Relaxed crystal structures

K2PtCl6 (Fm-3m), relaxed in HSEsol:
{"group": "Fm-3m", "cell": {"a": 9.738}, "sites": [["K", "8c", 0.25, 0.25, 0.25], ["Pt", "4a", 0, 0, 0], ["Cl", "24e", 0.2363, 0, 0]]}

K2PbCl6 (Fm-3m), relaxed in HSEsol:
{"group": "Fm-3m", "cell": {"a": 10.075}, "sites": [["K", "8c", 0.25, 0.25, 0.25], ["Pb", "4a", 0, 0, 0], ["Cl", "24e", 0.2482, 0, 0]]}

KHgCl3 (Pm-3m), relaxed in HSEsol:
{"group": "Pm-3m", "cell": {"a": 5.211}, "sites": [["K", "1a", 0, 0, 0], ["Hg", "1b", 0.5, 0.5, 0.5], ["Cl", "3c", 0, 0.5, 0.5]]}

KSnCl3 (Pm-3m), relaxed in HSEsol:
{"group": "Pm-3m", "cell": {"a": 5.492}, "sites": [["K", "1a", 0, 0, 0], ["Sn", "1b", 0.5, 0.5, 0.5], ["Cl", "3c", 0, 0.5, 0.5]]}

CsKAu2Cl6 (I-4m2), relaxed in HSEsol:
{"group": "I-4m2", "cell": {"a": 7.35, "c": 10.794}, "sites": [["K", "2c", 0, 0.5, 0.25], ["Cs", "2d", 0, 0.5, 0.75], ["Au", "2a", 0, 0, 0], ["Au", "2b", 0, 0, 0.5], ["Cl", "8g", 0.2211, 0.2211, 0], ["Cl", "4e", 0, 0, 0.2884]]}

CsKHg2Cl6 (I422), relaxed in HSEsol:
{"group": "I422", "cell": {"a": 7.432, "c": 10.738}, "sites": [["K", "2a", 0, 0, 0], ["Cs", "2b", 0, 0, 0.5], ["Hg", "4d", 0, 0.5, 0.25], ["Cl", "4c", 0, 0.5, 0], ["Cl", "8j", 0.2312, 0.7312, 0.25]]}

CsKPbCl6 (F-43m), relaxed in HSEsol:
{"group": "F-43m", "cell": {"a": 10.267}, "sites": [["K", "4c", 0.25, 0.25, 0.25], ["Cs", "4d", 0.75, 0.75, 0.75], ["Pb", "4a", 0, 0, 0], ["Cl", "24f", 0.2442, 0, 0]]}

FrKAu2Cl6 (I-4m2), relaxed in HSEsol:
{"group": "I-4m2", "cell": {"a": 7.381, "c": 10.838}, "sites": [["K", "2c", 0, 0.5, 0.25], ["Fr", "2d", 0, 0.5, 0.75], ["Au", "2a", 0, 0, 0], ["Au", "2b", 0, 0, 0.5], ["Cl", "8g", 0.2201, 0.2201, 0], ["Cl", "4e", 0, 0, 0.2894]]}

FrKAu2Cl6 (P1), relaxed in HSEsol:
{"group": "P1", "cell": {"a": 6.995, "b": 6.941, "c": 8.247, "alpha": 114.51, "beta": 66.42, "gamma": 119.03}, "sites": [["Fr", "1a", 0.6227, 0.0755, 0.7718], ["K", "1a", 0.0463, 0.5191, 0.2651], ["Au", "1a", 0.3704, 0.3325, 0.5214], ["Au", "1a", 0.846, 0.822, 0.0429], ["Cl", "1a", 0.0762, 0.1303, 0.3888], ["Cl", "1a", 0.082, 0.0985, 0.8904], ["Cl", "1a", 0.0852, 0.6302, 0.894], ["Cl", "1a", 0.6041, 1.0092, 0.1973], ["Cl", "1a", 0.6089, 0.5524, 0.1993], ["Cl", "1a", 0.6718, 0.5366, 0.6467]]}

FrKAu2Cl6 (P21/m), relaxed in HSEsol:
{"group": "P2_1/m", "cell": {"a": 8.211, "b": 6.993, "c": 10.882, "beta": 103.17}, "sites": [["Fr", "2e", 0.242, 0.25, 0.4854], ["K", "2e", 0.2633, 0.25, 0.0242], ["Au", "2e", 0.7329, 0.25, 0.2554], ["Au", "2e", 0.7688, 0.25, 0.7709], ["Cl", "2e", 0.6533, 0.25, 0.0418], ["Cl", "2e", 0.8107, 0.25, 0.4693], ["Cl", "4f", 0.0298, 0.5184, 0.1871], ["Cl", "4f", 0.4336, 0.5191, 0.2708]]}
